Relaxed structures from a DFT study of these cases:
- (benzene)(1,3-cyclohexadiene)ruthenium adsorbed on bare Pt(111)
- the reaction Ru(C6H6)(chd) → C12H13Ru* + H* (by C-H scission; Ru(C6H6)(chd) = (benzene)(1,3-cyclohexadiene)ruthenium) on bare Pt(111)

They can include metastable forms and reference structures, such as a clean host or a free molecule. Learned potentials proposed many of the starting structures, and made any amorphous part.

A slab (C12H14Pt64Ru), relaxed in r2SCAN+rVV10 with the first 32 atoms held:
91
Lattice="11.1024 0 0 -5.5512 9.615 0 0 0 27.5" pbc="T T F"
Pt 0 1.602 6
Pt 2.776 1.602 6
Pt 5.551 1.602 6
Pt 8.327 1.602 6
Pt -1.388 4.006 6
Pt 1.388 4.006 6
Pt 4.163 4.006 6
Pt 6.939 4.006 6
Pt -2.776 6.41 6
Pt 0 6.41 6
Pt 2.776 6.41 6
Pt 5.551 6.41 6
Pt -4.163 8.814 6
Pt -1.388 8.814 6
Pt 1.388 8.814 6
Pt 4.163 8.814 6
Pt 1.388 0.801 8.266
Pt 4.163 0.801 8.266
Pt 6.939 0.801 8.266
Pt 9.715 0.801 8.266
Pt 0 3.205 8.266
Pt 2.776 3.205 8.266
Pt 5.551 3.205 8.266
Pt 8.327 3.205 8.266
Pt -1.388 5.609 8.266
Pt 1.388 5.609 8.266
Pt 4.163 5.609 8.266
Pt 6.939 5.609 8.266
Pt -2.776 8.012 8.266
Pt 0 8.012 8.266
Pt 2.776 8.012 8.266
Pt 5.551 8.012 8.266
Pt 0.016 0.008 10.505
Pt -1.385 2.421 10.524
Pt 1.409 2.446 10.538
Pt 4.178 2.409 10.5
Pt 6.951 2.397 10.516
Pt -2.77 4.806 10.51
Pt 5.55 4.827 10.49
Pt -4.156 7.221 10.497
Pt 4.156 7.229 10.5
Pt -2.768 9.608 10.501
Pt 0.003 9.612 10.506
Pt 2.783 9.612 10.52
Pt 0.006 4.801 10.571
Pt 2.759 4.807 10.555
Pt -1.354 7.185 10.558
Pt 1.358 7.189 10.565
Pt 0.051 1.607 12.732
Pt 2.84 1.563 12.782
Pt 5.555 1.597 12.81
Pt 8.283 1.618 12.838
Pt 4.225 4.013 12.783
Pt 6.908 4.016 12.783
Pt -2.831 6.437 12.764
Pt 5.561 6.44 12.799
Pt 2.861 6.477 12.767
Pt -4.132 8.816 12.825
Pt -1.374 8.817 12.802
Pt 1.39 8.831 12.789
Pt 4.191 8.863 12.85
Pt -1.462 3.992 12.853
Pt 1.479 3.939 12.974
Pt 0.009 6.385 12.988
Ru 10.017 1.103 14.876
C -1.289 4.204 14.925
C 1.533 4.764 14.967
C -0.8 5.597 14.979
C 0.591 5.888 15.013
C 1.06 3.418 15.087
H 2.569 4.978 15.214
H -2.3 4.117 15.321
H -1.505 6.364 15.286
H 1.791 2.675 15.394
C -0.36 3.13 15.421
H 2.257 9.103 15.358
H 0.939 6.816 15.454
H 7.477 1.917 15.833
H 4.572 8.161 15.901
C 8.522 0.051 15.954
C 4.268 9.143 16.249
C 8.348 1.43 16.266
H -0.412 3.068 16.511
C 10.696 0.48 16.848
H 0.65 0.219 16.881
C 8.822 1.962 17.596
H 8.898 3.052 17.553
C 10.17 1.331 17.984
H 8.053 1.751 18.35
H -0.203 2.098 18.254
H 10.064 0.699 18.873

A slab (C12H14Pt64Ru), relaxed in r2SCAN+rVV10 with the first 32 atoms held:
91
Lattice="11.1024 0 0 -5.5512 9.615 0 0 0 27.5" pbc="T T F"
Pt 0 1.602 6
Pt 2.776 1.602 6
Pt 5.551 1.602 6
Pt 8.327 1.602 6
Pt -1.388 4.006 6
Pt 1.388 4.006 6
Pt 4.163 4.006 6
Pt 6.939 4.006 6
Pt -2.776 6.41 6
Pt 0 6.41 6
Pt 2.776 6.41 6
Pt 5.551 6.41 6
Pt -4.163 8.814 6
Pt -1.388 8.814 6
Pt 1.388 8.814 6
Pt 4.163 8.814 6
Pt 1.388 0.801 8.266
Pt 4.163 0.801 8.266
Pt 6.939 0.801 8.266
Pt 9.715 0.801 8.266
Pt 0 3.205 8.266
Pt 2.776 3.205 8.266
Pt 5.551 3.205 8.266
Pt 8.327 3.205 8.266
Pt -1.388 5.609 8.266
Pt 1.388 5.609 8.266
Pt 4.163 5.609 8.266
Pt 6.939 5.609 8.266
Pt -2.776 8.012 8.266
Pt 0 8.012 8.266
Pt 2.776 8.012 8.266
Pt 5.551 8.012 8.266
Pt 5.551 0.005 10.518
Pt -1.387 2.407 10.503
Pt 1.387 2.408 10.503
Pt 4.173 2.409 10.542
Pt 6.929 2.409 10.542
Pt 0 4.812 10.498
Pt 2.791 4.798 10.527
Pt 5.551 4.797 10.537
Pt 8.311 4.797 10.527
Pt -4.159 7.209 10.503
Pt -1.384 7.205 10.501
Pt 1.385 7.205 10.501
Pt 4.159 7.209 10.503
Pt -5.551 9.614 10.509
Pt -2.772 9.611 10.504
Pt 2.772 9.612 10.504
Pt 0 1.594 12.797
Pt 2.744 1.582 12.769
Pt 5.551 1.552 12.849
Pt 8.358 1.582 12.769
Pt -1.364 4.006 12.791
Pt 1.364 4.006 12.791
Pt -2.761 6.423 12.792
Pt 0 6.408 12.8
Pt 2.761 6.423 12.792
Pt 5.551 6.438 12.766
Pt -4.167 8.809 12.798
Pt -1.397 8.791 12.795
Pt 1.397 8.792 12.795
Pt 4.166 8.81 12.798
Pt 4.125 4.027 12.872
Pt 6.978 4.027 12.873
C 4.289 3.935 15.107
C 6.812 3.941 15.109
C 5.556 1.77 15.198
C 4.321 2.503 15.335
C 6.787 2.509 15.339
H 5.558 0.711 15.437
H 3.385 1.96 15.419
H 7.725 1.971 15.425
H 3.375 4.455 15.382
H 7.722 4.467 15.384
C 5.548 4.623 15.395
H 5.545 5.707 15.474
Ru 5.551 3.285 17
H 3.141 3.097 18.499
H 7.96 3.171 18.512
H 4.251 5.339 18.472
H 6.778 5.381 18.468
C 6.243 4.455 18.648
C 4.213 3.145 18.671
C 6.887 3.187 18.678
C 4.817 4.432 18.651
H 4.449 1.071 19.114
H 6.753 1.121 19.208
C 4.794 2.028 19.514
C 6.337 2.073 19.546
H 4.386 2.096 20.53
H 6.694 2.213 20.573

A slab (C12H14Pt64Ru), relaxed in r2SCAN+rVV10 with the first 32 atoms held:
91
Lattice="11.1024 0 0 -5.5512 9.615 0 0 0 27.5" pbc="T T F"
Pt 0 1.602 6
Pt 2.776 1.602 6
Pt 5.551 1.602 6
Pt 8.327 1.602 6
Pt -1.388 4.006 6
Pt 1.388 4.006 6
Pt 4.163 4.006 6
Pt 6.939 4.006 6
Pt -2.776 6.41 6
Pt 0 6.41 6
Pt 2.776 6.41 6
Pt 5.551 6.41 6
Pt -4.163 8.814 6
Pt -1.388 8.814 6
Pt 1.388 8.814 6
Pt 4.163 8.814 6
Pt 1.388 0.801 8.266
Pt 4.163 0.801 8.266
Pt 6.939 0.801 8.266
Pt 9.715 0.801 8.266
Pt 0 3.205 8.266
Pt 2.776 3.205 8.266
Pt 5.551 3.205 8.266
Pt 8.327 3.205 8.266
Pt -1.388 5.609 8.266
Pt 1.388 5.609 8.266
Pt 4.163 5.609 8.266
Pt 6.939 5.609 8.266
Pt -2.776 8.012 8.266
Pt 0 8.012 8.266
Pt 2.776 8.012 8.266
Pt 5.551 8.012 8.266
Pt 0.013 0.01 10.501
Pt 4.162 2.402 10.497
Pt 6.935 2.396 10.499
Pt 1.4 2.453 10.549
Pt -2.757 4.776 10.536
Pt 2.751 4.796 10.545
Pt 5.549 4.813 10.488
Pt -4.153 7.2 10.488
Pt 1.354 7.176 10.544
Pt 4.159 7.221 10.496
Pt -2.773 9.608 10.495
Pt -0.006 9.604 10.501
Pt 2.779 9.612 10.506
Pt -1.375 2.417 10.575
Pt -0.006 4.785 10.598
Pt -1.364 7.17 10.552
Pt 2.851 6.444 12.741
Pt 0.137 1.504 12.785
Pt 2.835 1.54 12.804
Pt 5.509 1.573 12.807
Pt 8.19 1.561 12.79
Pt 4.201 3.987 12.775
Pt 6.89 3.992 12.791
Pt -2.841 6.394 12.767
Pt 5.556 6.396 12.796
Pt -4.132 8.759 12.799
Pt -1.392 8.79 12.794
Pt 1.376 8.799 12.772
Pt 4.184 8.837 12.809
Pt -1.479 3.917 12.983
Pt 1.443 3.918 13.012
Pt -0.016 6.383 12.952
Ru 9.769 1.666 14.809
C -1.258 4.479 15.012
C 1.599 4.887 14.956
C -0.698 5.85 14.961
C 0.71 6.051 14.971
C 1.061 3.575 15.146
H 2.649 5.063 15.169
H -1.346 6.661 15.281
H 1.122 6.989 15.328
H 4.118 8.523 15.371
H 7.486 0.232 15.504
H 1.75 2.805 15.482
H -2.254 4.474 15.454
C -0.361 3.413 15.553
C 4.058 9.465 15.912
C 8.382 0.578 16.008
H 0.619 0.13 16.142
C 10.75 0.539 16.411
H 7.633 2.515 16.526
C 8.489 1.851 16.623
H -0.392 3.364 16.642
C -0.449 1.239 17.746
H 0.393 1.925 17.868
C 9.311 1.982 17.884
H -1.634 3.037 18.124
H 10.766 0.491 18.54
H 8.729 1.579 18.721

A slab (C12H14Pt64Ru), relaxed in r2SCAN+rVV10 with the first 32 atoms held:
91
Lattice="11.1024 0 0 -5.5512 9.615 0 0 0 27.5" pbc="T T F"
Pt 0 1.602 6
Pt 2.776 1.602 6
Pt 5.551 1.602 6
Pt 8.327 1.602 6
Pt -1.388 4.006 6
Pt 1.388 4.006 6
Pt 4.163 4.006 6
Pt 6.939 4.006 6
Pt -2.776 6.41 6
Pt 0 6.41 6
Pt 2.776 6.41 6
Pt 5.551 6.41 6
Pt -4.163 8.814 6
Pt -1.388 8.814 6
Pt 1.388 8.814 6
Pt 4.163 8.814 6
Pt 1.388 0.801 8.266
Pt 4.163 0.801 8.266
Pt 6.939 0.801 8.266
Pt 9.715 0.801 8.266
Pt 0 3.205 8.266
Pt 2.776 3.205 8.266
Pt 5.551 3.205 8.266
Pt 8.327 3.205 8.266
Pt -1.388 5.609 8.266
Pt 1.388 5.609 8.266
Pt 4.163 5.609 8.266
Pt 6.939 5.609 8.266
Pt -2.776 8.012 8.266
Pt 0 8.012 8.266
Pt 2.776 8.012 8.266
Pt 5.551 8.012 8.266
Pt -1.384 2.4 10.504
Pt 1.388 2.409 10.518
Pt 4.16 2.4 10.504
Pt 6.939 2.403 10.509
Pt -2.776 4.811 10.503
Pt 0.01 4.813 10.541
Pt 2.766 4.813 10.542
Pt 5.552 4.811 10.503
Pt -4.163 7.216 10.499
Pt -1.372 7.202 10.527
Pt 1.388 7.201 10.538
Pt 4.147 7.202 10.527
Pt -5.548 9.608 10.501
Pt -2.779 9.608 10.501
Pt -0.004 9.613 10.503
Pt 2.78 9.613 10.503
Pt -0.009 1.58 12.794
Pt 2.785 1.58 12.794
Pt 5.554 1.599 12.798
Pt 8.324 1.599 12.798
Pt -1.42 3.985 12.768
Pt 1.388 3.956 12.846
Pt 4.195 3.986 12.768
Pt 6.939 3.998 12.797
Pt -2.8 6.41 12.791
Pt 5.575 6.41 12.791
Pt -4.163 8.812 12.8
Pt -1.402 8.828 12.792
Pt 1.387 8.843 12.767
Pt 4.178 8.828 12.792
Pt -0.04 6.431 12.871
Pt 2.815 6.433 12.873
C 0.126 6.335 15.116
C 2.648 6.348 15.112
C 1.398 4.172 15.193
C 0.161 4.902 15.333
C 2.628 4.915 15.333
H 1.403 3.113 15.429
H -0.773 4.357 15.419
H 3.567 4.379 15.419
H -0.789 6.852 15.391
H 3.557 6.876 15.387
C 1.383 7.026 15.398
H 1.377 8.11 15.48
Ru 1.391 5.677 16.996
H -1.016 5.467 18.493
H 3.803 5.504 18.49
H 0.113 7.702 18.533
H 2.64 7.722 18.529
C 0.056 5.502 18.663
C 2.731 5.523 18.662
C 0.671 6.784 18.681
C 2.097 6.796 18.679
H 0.262 3.416 19.065
H 2.567 3.436 19.084
C 0.631 4.359 19.476
C 2.175 4.375 19.481
H 0.243 4.416 20.5
H 2.554 4.452 20.508

A slab (C12H14Pt64Ru), relaxed in r2SCAN+rVV10 with the first 32 atoms held:
91
Lattice="11.1024 0 0 -5.5512 9.615 0 0 0 27.5" pbc="T T F"
Pt 0 1.602 6
Pt 2.776 1.602 6
Pt 5.551 1.602 6
Pt 8.327 1.602 6
Pt -1.388 4.006 6
Pt 1.388 4.006 6
Pt 4.163 4.006 6
Pt 6.939 4.006 6
Pt -2.776 6.41 6
Pt 0 6.41 6
Pt 2.776 6.41 6
Pt 5.551 6.41 6
Pt -4.163 8.814 6
Pt -1.388 8.814 6
Pt 1.388 8.814 6
Pt 4.163 8.814 6
Pt 1.388 0.801 8.266
Pt 4.163 0.801 8.266
Pt 6.939 0.801 8.266
Pt 9.715 0.801 8.266
Pt 0 3.205 8.266
Pt 2.776 3.205 8.266
Pt 5.551 3.205 8.266
Pt 8.327 3.205 8.266
Pt -1.388 5.609 8.266
Pt 1.388 5.609 8.266
Pt 4.163 5.609 8.266
Pt 6.939 5.609 8.266
Pt -2.776 8.012 8.266
Pt 0 8.012 8.266
Pt 2.776 8.012 8.266
Pt 5.551 8.012 8.266
Pt -0.008 0.013 10.487
Pt 1.403 2.391 10.528
Pt 4.154 2.378 10.539
Pt 6.914 2.402 10.517
Pt 9.7 2.407 10.491
Pt -0.014 4.833 10.511
Pt 2.767 4.813 10.482
Pt 5.55 4.811 10.494
Pt 8.318 4.813 10.505
Pt -4.157 7.225 10.496
Pt -1.385 7.217 10.535
Pt 4.163 7.224 10.487
Pt 2.737 9.61 10.549
Pt 2.788 0.012 10.55
Pt 1.359 7.244 10.551
Pt 0.014 9.604 10.622
Pt 1.344 4.027 12.741
Pt 2.802 6.386 12.71
Pt -0.046 1.622 12.772
Pt 8.313 1.639 12.796
Pt -1.42 4.01 12.795
Pt 4.161 4.036 12.752
Pt 6.932 4.028 12.803
Pt -2.838 6.398 12.811
Pt 5.545 6.421 12.785
Pt -4.22 8.816 12.78
Pt 4.171 8.844 12.766
Pt 5.559 1.672 12.866
Pt -0.076 6.427 12.895
Pt -1.484 8.768 12.858
Pt 2.744 1.631 12.961
Pt 1.386 8.836 13.075
H 2.576 7.002 14.886
C 1.614 7.524 14.882
Ru 4.422 0.598 14.984
H 1.563 2.532 14.969
C 0.406 6.702 14.992
C 2.469 1.925 15.126
H 4.103 3.434 15.155
H 0.563 5.636 15.165
C 1.604 8.899 15.263
H -3.784 9.476 15.257
H 2.562 9.391 15.394
C 3.702 2.537 15.63
C 2.424 0.587 15.744
C -0.696 7.272 15.697
H -1.561 6.642 15.877
C 0.507 9.4 16.085
C -0.614 8.524 16.322
C 4.337 1.956 16.744
H 6.366 0.466 16.869
H 5.286 2.403 17.028
H -1.267 8.686 17.166
C 2.339 0.578 17.261
H 1.395 1.054 17.554
H -3.269 9.166 17.627
C 3.538 1.327 17.855
H 4.177 0.659 18.443
H 3.216 2.109 18.553

A slab (C12H14Pt64Ru), relaxed in r2SCAN+rVV10 with the first 32 atoms held:
91
Lattice="11.1024 0 0 -5.5512 9.615 0 0 0 27.5" pbc="T T F"
Pt 0 1.602 6
Pt 2.776 1.602 6
Pt 5.551 1.602 6
Pt 8.327 1.602 6
Pt -1.388 4.006 6
Pt 1.388 4.006 6
Pt 4.163 4.006 6
Pt 6.939 4.006 6
Pt -2.776 6.41 6
Pt 0 6.41 6
Pt 2.776 6.41 6
Pt 5.551 6.41 6
Pt -4.163 8.814 6
Pt -1.388 8.814 6
Pt 1.388 8.814 6
Pt 4.163 8.814 6
Pt 1.388 0.801 8.266
Pt 4.163 0.801 8.266
Pt 6.939 0.801 8.266
Pt 9.715 0.801 8.266
Pt 0 3.205 8.266
Pt 2.776 3.205 8.266
Pt 5.551 3.205 8.266
Pt 8.327 3.205 8.266
Pt -1.388 5.609 8.266
Pt 1.388 5.609 8.266
Pt 4.163 5.609 8.266
Pt 6.939 5.609 8.266
Pt -2.776 8.012 8.266
Pt 0 8.012 8.266
Pt 2.776 8.012 8.266
Pt 5.551 8.012 8.266
Pt -1.384 2.4 10.504
Pt 1.388 2.409 10.518
Pt 4.16 2.4 10.504
Pt 6.939 2.402 10.509
Pt -2.776 4.811 10.503
Pt 0.01 4.813 10.542
Pt 2.765 4.813 10.542
Pt 5.552 4.811 10.503
Pt -4.163 7.216 10.499
Pt -1.372 7.202 10.527
Pt 1.388 7.201 10.538
Pt 4.148 7.201 10.527
Pt -5.548 9.608 10.501
Pt -2.779 9.608 10.501
Pt -0.004 9.613 10.503
Pt 2.78 9.613 10.503
Pt -0.009 1.579 12.794
Pt 2.785 1.58 12.794
Pt 5.554 1.598 12.798
Pt 8.324 1.598 12.798
Pt -1.419 3.986 12.768
Pt 1.388 3.955 12.847
Pt 4.195 3.986 12.768
Pt 6.939 3.998 12.797
Pt -2.799 6.41 12.791
Pt 5.575 6.41 12.791
Pt -4.163 8.811 12.8
Pt -1.402 8.827 12.792
Pt 1.388 8.843 12.767
Pt 4.178 8.827 12.792
Pt -0.038 6.432 12.873
Pt 2.815 6.432 12.873
C 0.127 6.338 15.109
C 2.649 6.336 15.109
C 1.386 4.168 15.193
C 0.153 4.906 15.334
C 2.62 4.903 15.334
H 1.384 3.11 15.431
H -0.784 4.366 15.418
H 3.556 4.361 15.418
H -0.784 6.861 15.385
H 3.561 6.857 15.387
C 1.389 7.02 15.4
H 1.389 8.104 15.483
Ru 1.386 5.677 17.001
H -1.027 5.529 18.501
H 3.795 5.521 18.51
H 2.651 7.747 18.475
H 0.124 7.752 18.469
C 0.045 5.559 18.672
C 2.722 5.554 18.677
C 0.672 6.834 18.65
C 2.099 6.831 18.654
H 2.529 3.48 19.141
H 0.223 3.485 19.151
C 0.608 4.438 19.523
C 2.152 4.432 19.521
H 0.226 4.54 20.546
H 2.537 4.524 20.544

A slab (C12H14Pt64Ru), relaxed in r2SCAN+rVV10 with the first 32 atoms held:
91
Lattice="11.1024 0 0 -5.5512 9.615 0 0 0 27.5" pbc="T T F"
Pt 0 1.602 6
Pt 2.776 1.602 6
Pt 5.551 1.602 6
Pt 8.327 1.602 6
Pt -1.388 4.006 6
Pt 1.388 4.006 6
Pt 4.163 4.006 6
Pt 6.939 4.006 6
Pt -2.776 6.41 6
Pt 0 6.41 6
Pt 2.776 6.41 6
Pt 5.551 6.41 6
Pt -4.163 8.814 6
Pt -1.388 8.814 6
Pt 1.388 8.814 6
Pt 4.163 8.814 6
Pt 1.388 0.801 8.266
Pt 4.163 0.801 8.266
Pt 6.939 0.801 8.266
Pt 9.715 0.801 8.266
Pt 0 3.205 8.266
Pt 2.776 3.205 8.266
Pt 5.551 3.205 8.266
Pt 8.327 3.205 8.266
Pt -1.388 5.609 8.266
Pt 1.388 5.609 8.266
Pt 4.163 5.609 8.266
Pt 6.939 5.609 8.266
Pt -2.776 8.012 8.266
Pt 0 8.012 8.266
Pt 2.776 8.012 8.266
Pt 5.551 8.012 8.266
Pt 5.552 0.004 10.501
Pt 8.343 0.017 10.517
Pt 1.376 2.421 10.535
Pt 4.16 2.395 10.494
Pt 6.952 2.409 10.502
Pt -2.744 4.8 10.544
Pt 2.758 4.801 10.545
Pt 5.557 4.81 10.488
Pt -1.362 7.201 10.535
Pt 6.928 7.206 10.493
Pt -2.791 9.603 10.486
Pt 5.542 9.609 10.509
Pt -1.378 2.433 10.566
Pt 0.016 4.818 10.567
Pt 1.38 7.207 10.56
Pt 4.118 7.202 10.567
Pt -0.023 1.516 12.832
Pt 2.8 1.542 12.782
Pt 5.572 1.619 12.794
Pt 8.307 1.683 12.848
Pt 4.233 3.968 12.762
Pt 6.944 4.029 12.809
Pt -2.83 6.439 12.773
Pt 5.563 6.372 12.811
Pt -4.158 8.793 12.812
Pt -1.413 8.875 12.789
Pt 1.418 8.904 12.773
Pt 1.458 3.877 12.886
Pt -1.352 4.066 12.943
Pt 2.78 6.37 12.934
Pt -0.043 6.556 12.899
Pt 4.174 8.701 12.853
Ru 9.586 0.619 14.806
C 0.694 3.798 14.933
C -0.597 4.498 14.892
C 1.943 4.48 14.931
C 2.043 5.943 14.885
C -0.5 5.964 14.943
C 0.752 6.645 14.936
H 0.678 2.757 15.234
H 2.826 3.934 15.248
H -1.378 6.508 15.276
H 0.762 7.685 15.25
H -1.378 4.07 15.52
H 2.836 6.354 15.508
H 7.106 0.755 16.143
H 5.198 8.108 16.25
H 2.684 8.153 16.2
H 0.827 0.707 16.407
C 8.163 0.713 16.389
C 3.239 9.055 16.411
C -0.252 0.681 16.528
C 4.661 9.027 16.453
H 8.477 2.796 16.636
C 8.712 1.875 17.181
H -0.377 2.706 17.258
C -0.869 1.745 17.421
H 8.176 1.956 18.135
H -0.673 1.477 18.466

A slab (C12H14Pt64Ru), relaxed in r2SCAN+rVV10 with the first 32 atoms held:
91
Lattice="11.1024 0 0 -5.5512 9.615 0 0 0 27.5" pbc="T T F"
Pt 0 1.602 6
Pt 2.776 1.602 6
Pt 5.551 1.602 6
Pt 8.327 1.602 6
Pt -1.388 4.006 6
Pt 1.388 4.006 6
Pt 4.163 4.006 6
Pt 6.939 4.006 6
Pt -2.776 6.41 6
Pt 0 6.41 6
Pt 2.776 6.41 6
Pt 5.551 6.41 6
Pt -4.163 8.814 6
Pt -1.388 8.814 6
Pt 1.388 8.814 6
Pt 4.163 8.814 6
Pt 1.388 0.801 8.266
Pt 4.163 0.801 8.266
Pt 6.939 0.801 8.266
Pt 9.715 0.801 8.266
Pt 0 3.205 8.266
Pt 2.776 3.205 8.266
Pt 5.551 3.205 8.266
Pt 8.327 3.205 8.266
Pt -1.388 5.609 8.266
Pt 1.388 5.609 8.266
Pt 4.163 5.609 8.266
Pt 6.939 5.609 8.266
Pt -2.776 8.012 8.266
Pt 0 8.012 8.266
Pt 2.776 8.012 8.266
Pt 5.551 8.012 8.266
Pt 8.334 0 10.488
Pt 11.093 0.008 10.492
Pt 1.369 2.423 10.524
Pt 4.154 2.391 10.484
Pt 6.927 2.42 10.522
Pt 2.74 4.794 10.504
Pt 1.368 7.199 10.513
Pt 4.194 7.19 10.536
Pt 6.929 7.199 10.529
Pt -2.788 9.6 10.49
Pt -0.003 9.612 10.494
Pt -1.401 2.443 10.559
Pt -2.757 4.799 10.596
Pt -0.033 4.816 10.574
Pt 5.571 4.823 10.554
Pt -1.362 7.19 10.552
Pt 4.115 3.968 12.713
Pt 2.8 6.445 12.715
Pt 8.314 1.549 12.796
Pt -0.024 1.552 12.776
Pt 2.744 1.595 12.787
Pt 5.505 1.561 12.795
Pt -2.801 6.504 12.781
Pt -4.18 8.844 12.794
Pt 1.38 8.841 12.77
Pt 4.145 8.832 12.809
Pt -1.423 8.865 12.793
Pt 6.888 3.907 12.856
Pt 1.319 3.965 12.857
Pt 5.517 6.441 13.019
Pt -0.041 6.478 12.974
Pt -1.449 3.988 13.112
H 7.221 3.65 14.486
C 0.821 4.342 14.851
H 4.018 4.686 14.886
C 0.925 5.805 14.861
C 5.709 6.05 14.925
Ru 7.935 5.226 14.983
H 1.918 6.241 14.978
C -0.57 3.815 15.072
C -0.211 6.627 15.138
H -0.582 2.748 15.29
H -0.028 7.68 15.334
H 1.605 3.814 15.402
C 4.717 5.129 15.608
H -4.156 7.731 15.696
H 5.469 3.111 15.785
C 6.625 6.7 15.809
C -1.322 6.031 15.882
C -1.403 4.608 16
H 4.127 5.76 16.285
C 5.424 4.021 16.39
H -1.623 6.652 16.717
C 6.799 4.476 16.78
H -1.67 4.143 16.945
C 7.106 5.857 16.867
H 4.853 3.775 17.294
H 7.348 3.808 17.437
H -3.306 6.243 17.606
